Relaxed crystal structures

La4TaN5 (I4), relaxed in r2SCAN:
{"group": "I4", "cell": {"a": 7.954, "c": 5.322}, "sites": [["La", "8c", 0.1083, 0.3046, 0], ["Ta", "2a", 0, 0, 0.4426], ["N", "2a", 0, 0, 0.0848], ["N", "8c", 0.0872, 0.2548, 0.4964]]}

La4TaN5 (I4/m), relaxed in r2SCAN:
{"group": "I4/m", "cell": {"a": 8.025, "c": 5.077}, "sites": [["La", "8h", 0.1054, 0.2993, 0], ["Ta", "2b", 0, 0, 0.5], ["N", "2a", 0, 0, 0], ["N", "8h", 0.0865, 0.2513, 0.5]]}

In2Ta3S6 (R32), relaxed in r2SCAN:
{"group": "R32", "cell": {"a": 5.793, "c": 25.495}, "sites": [["In", "6c", 0, 0, 0.1419], ["Ta", "3a", 0, 0, 0], ["Ta", "6c", 0, 0, 0.3332], ["S", "18f", -0.0017, 0.331, 0.6058]]}

Ta3Ir4Al (P4/mmm), relaxed in r2SCAN:
{"group": "P4/mmm", "cell": {"a": 4.099, "c": 7.316}, "sites": [["Al", "1a", 0, 0, 0], ["Ta", "1c", 0.5, 0.5, 0], ["Ta", "1b", 0, 0, 0.5], ["Ta", "1d", 0.5, 0.5, 0.5], ["Ir", "4i", 0, 0.5, 0.2305]]}

TaAu4 (I4/mmm), relaxed in r2SCAN:
{"group": "I4/mmm", "cell": {"a": 2.927, "c": 20.383}, "sites": [["Ta", "2a", 0, 0, 0], ["Au", "4e", 0, 0, 0.1993], ["Au", "4e", 0, 0, 0.4035]]}

TaAu4 (I4/m), relaxed in r2SCAN:
{"group": "I4/m", "cell": {"a": 6.392, "c": 4.234}, "sites": [["Ta", "2a", 0, 0, 0], ["Au", "8h", 0.2052, 0.3941, 0]]}

In2Ta3S6 (P-62m), relaxed in r2SCAN:
{"group": "P-62m", "cell": {"a": 5.808, "c": 7.925}, "sites": [["In", "2d", "1/3", "2/3", 0.5], ["Ta", "3f", 0.3351, 0, 0], ["S", "6i", 0.6674, 0, 0.1957]]}
